Relaxed surfaces of AgHg2InS4 (Cm)

Miller indices refer to the conventional cell with roughly a = 15.4 Å, b = 4.2 Å, c = 7.3 Å, beta = 117.4°. A slab's termination, or an adsorbate's site, needn't be the most stable one. Unless it was free, the lattice is the bulk crystal's, which may come from another functional.

A (311) slab (5 Ag, 10 Hg, 5 In and 20 S atoms), relaxed in r2SCAN+rVV10 with the first 16 atoms held:
40
Lattice="8.2595 0 0 0.1413 9.7665 0 0 0 26.8367" pbc="T T F"
S 0.063 3.375 11.176
S 4.227 3.526 11.362
In 6.169 2.063 11.451
Ag 2.226 2.044 11.586
S 4.289 7.515 12.141
S 0.279 7.501 12.225
Hg 0.097 5.145 13.053
Hg 4.46 5.168 13.271
S 6.265 0.795 13.646
S 2.17 0.946 13.832
In 4.253 9.25 13.922
Ag 0.31 9.23 14.057
S 2.232 4.935 14.611
S 6.481 4.921 14.696
Hg 6.3 2.565 15.523
Hg 2.403 2.588 15.741
S 7.912 3.041 7.013
Hg 0.707 1.442 8.277
S 2.09 5.79 8.593
S 6.297 6.233 8.57
In 8.171 4.646 8.846
Ag 4.343 5.004 9.366
Hg 3.926 0.175 9.651
S 6.248 0.339 9.671
S 1.762 9.756 9.884
Hg 6.71 7.464 10.607
Hg 2.21 6.929 10.702
S 0.14 8.008 16.238
S 4.312 8.225 16.186
In 2.333 6.761 16.272
Ag 6.234 6.558 16.699
S 0.151 2.378 17.086
S 4.406 2.602 17.266
In 8.307 4.567 18.128
Hg 0.893 8.949 18.278
Ag 4.457 4.884 18.391
S 2.161 5.771 18.539
Hg 3.304 1.102 18.707
S 6.556 5.817 19.119
S 2.035 9.736 20.16

A (20-1) slab (6 Ag, 12 Hg, 6 In and 24 S atoms), relaxed in r2SCAN+rVV10 with the first 28 atoms held:
48
Lattice="8.0002 0 0 -2.124 7.9661 0 0 0 33.162" pbc="T T F"
S 0.628 0.167 11.396
S -0.434 4.15 11.396
S 3.384 3.035 11.852
S 2.322 7.018 11.852
Hg 3.946 1.052 13.454
Hg 2.884 5.035 13.454
Ag 6.92 3.978 13.88
Ag 5.858 7.961 13.88
S 6.196 1.652 14.442
S 5.134 5.635 14.442
S 2.125 0.567 15.075
S 1.063 4.55 15.075
Hg 2.006 2.668 16.43
Hg 0.944 6.651 16.43
In 5.942 1.584 16.86
In 4.88 5.567 16.86
S 4.203 3.254 17.65
S 3.141 7.237 17.65
S 0.021 2.139 18.106
S -1.041 6.122 18.106
Hg 0.583 0.155 19.708
Hg -0.479 4.139 19.708
Ag 3.557 3.082 20.134
Ag 2.495 7.065 20.134
S 2.833 0.755 20.696
S 1.771 4.738 20.696
S 5.7 3.653 21.329
S 4.638 7.636 21.329
S 1.536 2.255 8.122
Ag 1.543 4.613 8.074
Hg -1.621 6.125 8.129
S 0.635 6.814 8.236
Ag 3.831 1.703 8.252
S 6.173 1.674 8.578
S 4.232 5.404 8.678
Hg 3.935 7.666 9.993
Hg 5.279 3.441 10.163
In 1.288 2.438 10.54
In 0.22 6.485 10.73
Hg 6.731 1.823 22.672
Hg 5.753 5.772 22.664
In 2.533 0.74 23.121
In 1.516 4.594 23.124
S 0.81 2.343 24.007
S -0.145 6.357 23.955
S 4.58 1.486 24.395
S 3.675 4.972 24.376
Hg 3.138 7.23 24.544

A (11-1) slab (3 Ag, 6 Hg, 3 In and 12 S atoms), relaxed in r2SCAN+rVV10 with the first 8 atoms held:
24
Lattice="7.837 0 0 -3.6495 7.1193 0 0 0 22.8279" pbc="T T F"
S 1.904 1.335 10.803
Hg -1.821 3.708 10.772
S 3.81 5.046 10.786
Hg 0.306 6.978 10.904
In 0.117 0.134 11.934
S 5.794 1.362 11.988
Ag 2.19 3.489 12.04
S 0.034 4.793 12.056
S 2.836 3.483 7.108
S -2.996 6.936 7.121
Hg -1.437 5.26 7.714
Hg 4.559 1.986 7.901
Ag 1.361 1.906 8.404
S -0.967 3.038 8.449
In 3.18 5.575 8.353
S 0.943 6.676 8.37
S -2.788 6.87 14.28
S 3.261 3.393 14.379
Hg -0.263 5.588 14.394
Hg 5.346 1.737 14.67
In 1.236 2.159 14.724
Ag 2.84 5.748 15.064
S -0.711 3.245 15.596
S 0.917 6.947 16.008

A (31-3) slab (5 Ag, 10 Hg, 5 In and 20 S atoms), relaxed in r2SCAN+rVV10 with the first 8 atoms held:
40
Lattice="9.7675 0 0 0.5512 9.8835 0 0 0 22.9356" pbc="T T F"
In 0.094 0.048 11.329
S 8.128 1.827 11.423
S 4.138 2.607 11.432
Hg 1.149 5.858 11.378
S 9.146 7.735 11.403
Ag 5.236 4.851 11.513
S 3.507 6.683 11.541
Hg 5.783 0.694 11.607
S 8.625 2.281 7.061
S 8.729 7.455 7.222
Hg 6.306 2.396 7.352
S 3.999 2.755 7.414
S 3.614 6.958 7.404
Ag 9.15 9.808 7.404
Hg 1.242 6.945 7.542
In 4.122 4.887 8.605
S 1.259 0.026 9.203
S 1.388 4.571 9.221
S 6.153 9.377 9.349
Hg 9.166 2.969 9.411
S 6.57 5.088 9.357
In 7.574 7.358 9.439
Ag 2.504 2.121 9.531
Hg 3.841 8.456 9.655
In 2.491 2.4 13.223
Hg 3.978 8.459 13.276
S 6.876 5.107 13.439
S 1.378 0.187 13.458
S 1.005 4.35 13.457
Ag 8.034 7.424 13.7
S 6.25 9.321 13.746
Hg 8.579 3.146 13.806
In 4.76 4.947 14.534
Hg 5.896 1.608 15.229
S 3.78 2.838 15.378
Hg 1.528 6.77 15.622
S 3.883 6.942 15.572
Ag 9.12 9.343 15.606
S 8.211 1.798 15.848
S 9.03 6.997 15.971

A (31-1) slab (4 Ag, 8 Hg, 4 In and 16 S atoms), relaxed in r2SCAN+rVV10 with the first 12 atoms held:
32
Lattice="8.0002 0 0 -2.3011 7.9325 0 0 0 26.9064" pbc="T T F"
S 6.937 1.869 11.525
S 5.679 5.928 11.489
S 2.867 3.035 11.992
S 1.496 6.974 12.088
In 3.12 1.087 13.426
Ag 2.142 4.909 13.48
Hg 7.056 2.093 14.016
Hg 6.178 5.895 14.051
S 1.041 0.446 14.629
S -0.001 4.319 14.666
S 3.929 5.485 15.132
S 4.859 1.492 15.228
Hg 4.854 1.543 8.224
Ag 7.852 0.008 8.338
S 4.742 3.9 8.279
S 3.296 7.244 8.284
Hg 2.443 4.285 8.606
S 2.1 0.544 8.756
S 0.146 4.44 8.958
In -0.178 6.527 10.241
Ag 1.076 2.255 10.293
Hg 3.702 7.524 10.875
Hg 5.138 3.485 10.98
In 4.343 3.55 16.615
Ag 3.602 7.466 16.573
Hg 0.821 4.83 16.975
Hg 1.346 1.068 17.125
S 2.343 3.137 17.998
S 6.178 3.84 18.223
S 0.54 6.973 18.166
S 7.224 0.294 18.488
In -1.794 6.217 18.462

A (60-1) slab (5 Ag, 10 Hg, 5 In and 20 S atoms), relaxed in r2SCAN+rVV10 with the first 16 atoms held:
40
Lattice="4.1222 0 0 2.0611 19.2948 0 0 0 26.093" pbc="T T F"
S 4.122 8.819 11.167
S 2.061 17.818 11.214
Hg 4.122 1.174 11.271
In 2.061 10.283 11.376
S 2.061 5.346 12.211
S 4.122 14.319 12.468
Hg 4.122 16.805 12.455
Ag 4.122 6.7 12.626
S 4.122 2.115 13.673
S 2.061 11.114 13.72
Hg 2.061 13.765 13.776
In 2.061 3.579 13.882
S 4.122 17.937 14.717
S 4.122 7.615 14.973
Hg 4.122 10.1 14.961
Ag 2.061 19.29 15.132
S 4.916 9.41 7.039
S 2.109 18.81 7.187
Hg 4.386 7.33 7.979
Ag 2.114 0.416 8.067
Hg 3.323 10.65 8.252
S 3.99 5.08 8.442
S 4.176 15.593 8.461
In 2.114 16.968 8.765
S 2.049 12.076 9.698
Hg 1.875 4.432 9.792
Ag 3.968 13.712 10.006
S 2.059 1.915 10.057
Hg 2.126 6.598 16.034
S 1.941 14.644 16.185
S 1.66 4.151 16.296
In 3.983 16.122 16.352
Hg 3.287 2.582 17.074
Ag 2.092 12.379 17.094
S 4.142 11.066 17.419
S 0.734 0.977 17.76
In 4.137 8.699 17.925
Hg 5.594 18.392 18.32
S 2.074 7.535 18.626
S 3.918 16.788 18.715

A (001) slab (2 Ag, 4 Hg, 2 In and 8 S atoms), relaxed in r2SCAN+rVV10 with the first 6 atoms held:
16
Lattice="4.1222 0 0 2.0611 7.5611 0 0 0 26.4336" pbc="T T F"
S 4.122 1.515 11.645
S 4.122 5.429 12.43
Hg 2.061 6.789 12.84
Ag 4.122 3.194 13.594
S 2.061 2.928 14.984
S 2.061 7.02 15.481
Ag 4.122 0.059 7.732
S 4.122 7.219 8.7
S 2.061 3.741 8.945
Hg 4.122 4.804 10.027
In 2.061 1.628 10.191
Hg 2.061 0.781 16.385
In 2.061 4.786 16.567
S 4.122 4.793 18.031
Hg 4.122 2.373 18.65
S 2.061 1.014 18.894

A (010) slab (5 Ag, 10 Hg, 5 In and 20 S atoms), relaxed in r2SCAN+rVV10:
40
Lattice="7.1573 0 0 0.3611 13.509 0 0 0 22.6444" pbc="T T F"
S 0.526 10.868 6.948
S 4.705 0.48 7.127
S 0.17 4.342 7.068
S 4.264 7.656 7.054
Hg 5.839 2.51 7.283
Hg 5.795 9.487 7.253
Ag 7.347 13.143 7.952
In 5.796 6.038 8.054
S 4.115 4.303 9.047
S 0.421 7.509 9.136
Hg 1.587 3.673 9.175
Ag 2.918 7.309 9.237
Hg 1.516 10.628 9.195
S 4.001 11.097 9.175
In 3.609 0.083 9.311
S 1.35 1.06 9.303
S 4.878 0.91 11.322
Hg 4.848 3.577 11.322
S 0.272 4.354 11.322
In 6.773 6.824 11.322
S 4.355 7.568 11.322
Hg 4.934 10.062 11.322
S 7.427 10.888 11.322
Ag 0.516 13.442 11.322
In 3.609 0.083 13.333
S 1.35 1.06 13.341
Ag 2.918 7.309 13.407
Hg 1.516 10.628 13.45
Hg 1.587 3.673 13.469
S 0.421 7.509 13.509
S 4.001 11.097 13.469
S 4.115 4.303 13.597
In 5.796 6.038 14.591
Ag 7.347 13.143 14.693
Hg 5.839 2.51 15.361
Hg 5.795 9.487 15.391
S 4.705 0.48 15.517
S 0.17 4.342 15.577
S 4.264 7.656 15.59
S 0.526 10.868 15.696

A (010) slab (8 Ag, 16 Hg, 8 In and 32 S atoms), relaxed in r2SCAN+rVV10:
64
Lattice="7.1573 0 0 0.3611 13.509 0 0 0 28.8277" pbc="T T F"
S 0.545 10.868 6.899
S 4.684 0.548 7.113
S 0.177 4.394 7.14
S 4.331 7.652 7.188
Hg 5.831 9.486 7.223
Hg 5.823 2.576 7.317
Ag 7.285 13.118 7.901
In 5.918 6.123 8.22
S 4.093 4.343 9.045
S 1.324 1.133 9.15
S 3.927 11.1 9.123
Hg 1.44 10.571 9.18
In 3.54 0.08 9.259
Hg 1.572 3.772 9.275
S 0.618 7.474 9.333
Ag 3.027 6.844 9.429
Ag 0.411 13.486 10.972
Hg 5.034 10.005 11.121
S 4.754 0.824 11.334
Hg 4.806 3.453 11.299
S 7.391 10.97 11.299
S 0.154 4.284 11.399
S 4.626 7.546 11.368
In 6.977 6.774 11.561
S 1.081 0.743 13.225
In 3.774 13.48 13.285
Hg 1.49 3.174 13.42
S 3.689 4.329 13.354
Hg 1.455 10.32 13.385
S 3.913 10.99 13.359
Ag 3.547 6.872 13.546
S 1.126 7.628 13.491
Ag 6.945 0.118 15.281
S 4.524 0.873 15.336
Hg 4.853 3.566 15.443
Hg 5.249 9.929 15.408
S 0.154 4.235 15.468
In 7.172 6.726 15.543
S 7.448 11.084 15.474
S 4.841 7.497 15.603
In 3.218 0.02 17.267
S 3.913 11.039 17.428
S 0.866 0.791 17.46
S 3.632 4.215 17.529
S 1.356 7.578 17.494
Hg 1.408 10.207 17.529
Hg 1.274 3.25 17.706
Ag 3.809 6.731 17.856
Ag 6.425 0.09 19.399
S 4.016 0.72 19.494
Hg 4.838 3.817 19.648
In 7.299 6.834 19.569
Hg 5.331 10.526 19.553
S 0.168 4.346 19.704
S 5.083 7.888 19.678
S 0.695 11.098 19.783
In 2.52 12.878 20.608
Ag 3.526 6.364 20.926
Hg 2.425 9.331 21.511
S 0.572 0.898 21.639
Hg 2.072 2.731 21.605
S 1.286 7.302 21.714
S 3.937 11.149 21.688
S 3.943 4.113 21.929

A (113) slab (6 Ag, 12 Hg, 6 In and 24 S atoms), relaxed in r2SCAN+rVV10 with the first 20 atoms held:
48
Lattice="7.837 0 0 -0.149 14.2877 0 0 0 26.6508" pbc="T T F"
S 6.227 11.939 10.994
S 2.541 3.593 11.107
S 6.489 4.777 11.145
S 2.451 10.667 11.236
In 4.702 3.636 12.336
Hg 0.596 11.942 12.332
Ag 4.606 10.672 12.539
Hg 0.703 4.664 12.62
S 5.292 1.208 12.774
S 1.457 7.149 12.887
S 5.405 8.334 12.924
S 1.367 14.224 13.016
Hg 7.497 1.211 14.112
In 3.618 7.193 14.116
Ag 3.522 14.229 14.319
Hg 7.456 8.221 14.4
S 4.208 4.765 14.554
S 0.373 10.706 14.667
S 4.321 11.891 14.704
S 0.431 3.493 14.795
S 0.943 11.241 7.369
S 4.764 10.809 7.495
Ag 0.32 13.4 7.968
Hg 4.031 8.713 8.28
In 6.88 10.63 8.822
Hg 2.848 11.885 9.017
S 3.718 0.064 9.203
S 7.728 0.9 9.348
S 3.234 6.783 9.32
S 7.146 8.308 9.455
Ag 7.097 3.101 9.672
Hg 1.573 8.36 10.408
In 5.756 0.008 10.546
Ag 5.29 7.093 10.693
Hg 2.136 1.117 10.849
Hg 6.487 5.154 15.51
Ag 2.673 2.863 15.566
In 2.549 10.562 15.744
Hg 6.482 12.089 16.036
S 3.25 8.266 16.408
S 7.413 0.126 16.54
S 3.911 1.12 16.693
S 7.449 7.055 16.712
In 1.805 14.091 16.696
Hg 5.626 8.654 17.131
S 1.966 11.853 17.937
S 6.409 10.711 18.393
Hg 4.243 11.534 18.398

A (113) slab (9 Ag, 18 Hg, 9 In and 36 S atoms), relaxed in r2SCAN+rVV10 with the first 23 atoms held:
72
Lattice="7.837 0 0 -0.149 14.2877 0 0 0 31.9901" pbc="T T F"
Hg 7.497 1.211 14.112
In 3.618 7.193 14.116
Ag 3.522 14.229 14.319
Hg 7.456 8.221 14.4
S 4.208 4.765 14.554
S 0.373 10.706 14.667
S 4.321 11.891 14.704
S 0.431 3.493 14.795
Hg 6.413 4.768 15.891
In 2.534 10.75 15.896
Ag 2.587 3.498 16.099
Hg 6.372 11.777 16.18
S 3.123 8.322 16.333
S 7.126 14.263 16.447
S 3.386 1.16 16.484
S 7.184 7.049 16.575
In 1.599 0.019 17.675
Hg 5.329 8.324 17.671
Ag 1.503 7.054 17.879
Hg 5.436 1.046 17.959
S 2.039 11.878 18.113
S 6.191 3.532 18.226
S 2.302 4.716 18.264
S 0.898 11.509 7.429
S 4.79 10.919 7.537
Ag 0.308 13.673 8.088
Hg 4.112 8.795 8.27
In 6.897 10.838 8.898
Hg 2.862 11.961 9.112
S 3.371 6.751 9.18
S 3.716 0.112 9.306
S 7.641 1.177 9.459
S 6.933 8.497 9.628
Hg 1.329 7.809 9.806
Ag 7.048 3.375 9.994
In 5.775 0.042 10.632
Hg 2.069 1.147 10.948
Ag 5.022 7.278 10.95
S 2.424 10.366 11.029
S 2.568 3.654 11.052
S 6.344 12.009 11.123
S 6.427 5.125 11.406
Hg 0.921 11.876 12.179
In 4.673 3.673 12.305
Ag 4.467 10.805 12.365
Hg 0.916 4.763 12.644
S 5.298 1.264 12.829
S 1.482 7.237 12.907
S 5.347 8.501 13.083
S 1.351 14.183 13.052
S 6.089 10.637 18.438
In 0.501 3.572 19.427
Hg 4.157 11.905 19.453
Hg 4.343 4.51 19.7
Ag 0.323 10.862 19.82
S 1.153 1.152 19.939
S 4.997 7.047 19.967
S 1.178 8.375 20.033
S 5.055 14.186 20.207
Hg 3.438 1.542 20.889
In 7.22 7.015 20.987
Ag 7.312 13.593 20.987
Hg 3.35 8.492 21.364
S 0.107 4.712 21.666
S 4.079 10.834 21.896
S 4.323 3.5 22.067
In 6.451 10.524 22.114
S 0.593 11.82 22.209
Hg 2.468 5.08 22.426
S 6.614 8.23 23.226
S 3.229 7.13 23.718
Hg 1.054 7.93 23.702

A (40-1) slab (3 Ag, 6 Hg, 3 In and 12 S atoms), relaxed in r2SCAN+rVV10 with the first 11 atoms held:
24
Lattice="4.1222 0 0 2.0611 12.8372 0 0 0 26.0516" pbc="T T F"
S 2.061 4.669 10.966
Ag 4.122 6.078 11.109
S 2.061 10.62 11.32
Hg 4.122 9.868 12.735
In 2.061 3.262 12.95
S 4.122 1.785 13.03
S 4.122 7.433 13.232
Hg 2.061 7.144 14.624
S 4.122 11.42 14.732
Ag 2.061 12.828 14.875
S 2.061 4.534 15.086
S 2.063 10.391 7.06
Ag 4.125 11.445 7.489
In 2.061 9.152 9.143
S 2.053 0.459 9.154
S 4.122 7.763 9.259
Hg 2.06 2.717 9.682
Hg 4.113 0.208 10.808
Hg 0.532 3.094 16.179
In 4.173 9.858 16.668
S 2.102 8.406 16.805
S 3.198 1.512 17.088
Hg 2.517 12.629 17.996
S 4.212 11.176 18.746

A (001) slab (4 Ag, 8 Hg, 4 In and 16 S atoms), relaxed in r2SCAN+rVV10 with the first 12 atoms held:
32
Lattice="7.837 0 0 -2.1682 7.9542 0 0 0 27.1876" pbc="T T F"
S 1.461 0.398 11.645
S 0.377 4.375 11.645
S 5.237 1.428 12.43
S 4.153 5.405 12.43
Hg 6.008 3.774 12.84
Hg 4.924 7.751 12.84
Ag 3.082 0.84 13.594
Ag 1.998 4.817 13.594
S 2.283 2.759 14.984
S 1.199 6.736 14.984
S 6.231 3.835 15.481
S 5.147 7.812 15.481
Ag 5.411 7.889 8.4
S 6.976 2.198 8.562
S 6.067 5.64 8.562
S 3.086 2.974 9.043
S 2.084 6.971 9.13
Hg 4.906 1.385 9.804
Hg 3.869 5.264 9.8
In 0.985 2.42 10.125
In -0.057 6.378 10.12
Hg 0.191 2.185 16.182
Hg -0.83 6.211 16.293
In 4.076 3.325 16.497
In 2.985 7.184 16.536
S 4.752 1.315 18.024
S 3.205 5.135 18.045
Hg 2.477 1.236 18.599
Ag 5.346 5.856 18.724
S 0.216 1.747 18.983
Hg 0.262 4.109 19.021
S -0.238 6.396 19.103

A (112) slab (5 Ag, 10 Hg, 5 In and 20 S atoms), relaxed in r2SCAN+rVV10 with the first 16 atoms held:
40
Lattice="7.837 0 0 0.9352 10.8776 0 0 0 26.9949" pbc="T T F"
In 3.618 5.963 11.427
S 0.431 2.202 11.492
S 4.208 3.496 11.462
Hg 7.456 6.93 11.875
S 8.21 9.339 12.545
Ag 2.587 1.993 12.779
Hg 6.413 3.28 12.782
S 4.321 10.501 12.776
S 7.184 5.419 13.83
S 3.123 6.714 13.799
In 2.534 9.181 13.765
Hg 6.372 10.148 14.213
S 6.191 1.678 14.883
S 2.302 2.841 15.114
Ag 1.503 5.211 15.116
Hg 5.329 6.498 15.119
S 2.674 3.08 7.846
S 6.64 3.89 7.924
Hg 1.962 0.875 8.25
S 2.155 9.65 8.944
In 4.83 2.705 9.067
Ag 5.994 5.836 9.063
S 5.152 0.306 9.221
Hg 0.78 3.875 9.568
Hg 7.353 0.068 10.274
S 1.486 6.234 10.256
Ag 4.228 9.864 10.304
S 5.332 7.501 10.597
In 0.557 1.261 15.861
S 2.487 9.924 16.204
Hg 4.46 2.996 16.346
S 6.447 8.592 16.259
Ag 1.014 7.969 16.782
In 7.68 4.618 17.408
S 5.315 5.086 17.374
Hg 5.586 10.352 17.542
S 1.818 5.867 17.695
S 7.8 2.19 18.236
Hg 2.24 1.88 18.66
S 4.5 1.411 18.884

A (112) slab (8 Ag, 16 Hg, 8 In and 32 S atoms), relaxed in r2SCAN+rVV10 with the first 15 atoms held:
64
Lattice="7.837 0 0 0.9352 10.8776 0 0 0 34.008" pbc="T T F"
S 2.302 2.841 15.114
Ag 1.503 5.211 15.116
Hg 5.329 6.498 15.119
In 0.515 1.52 16.102
S 2.039 9.931 16.137
S 6.1 8.637 16.167
Hg 4.352 2.488 16.551
S 5.107 4.896 17.221
S 1.217 6.059 17.451
Ag 8.256 8.428 17.454
Hg 4.245 9.715 17.457
In 7.267 4.738 18.44
S 4.081 0.976 18.505
S 7.857 2.271 18.475
Hg 3.268 5.705 18.889
S 2.762 3.108 7.94
S 6.644 3.941 8.016
Hg 2.133 0.879 8.295
S 2.324 9.587 8.829
Ag 6.011 5.891 9.168
In 4.87 2.844 9.277
S 4.955 0.406 9.597
Hg 8.117 10.546 9.599
Hg 0.821 3.856 9.656
S 1.552 6.232 10.229
S 5.365 7.526 10.74
Ag 4.009 9.75 10.652
S 0.409 1.967 11.283
In 3.615 5.994 11.532
S 4.311 3.606 11.671
Hg 7.636 6.924 11.923
S 8.279 9.392 12.488
Ag 2.476 2.134 12.632
Hg 6.7 3.208 12.687
S 4.282 10.627 12.968
In 2.519 9.185 13.751
S 7.172 5.387 13.873
S 3.112 6.749 13.93
Hg 6.473 10.068 14.065
S 6.195 1.666 14.942
Hg 2.267 2.186 19.637
S 4.088 8.095 19.604
Ag 6.2 0.872 19.849
S 7.916 9.342 19.775
In 6.217 7.978 20.847
S 6.679 5.483 20.856
S 2.916 4.254 20.967
Hg 2.096 8.706 21.018
S 1.918 0.359 21.771
S 5.878 1.744 22.197
Hg 0.869 5.071 22.224
Ag 4.979 4.198 22.364
In 4.116 0.128 22.818
S 2.092 7.308 23.161
S 6.044 8.769 23.229
Hg 0.338 1.615 23.275
Ag 4.494 6.844 23.793
S 0.955 3.775 24.443
Hg 1.304 9.091 24.454
In 3.35 3.452 24.564
S 5.283 4.781 24.871
S 3.54 0.989 25.235
Hg 5.825 0.647 25.622
S 0.245 0.138 25.822
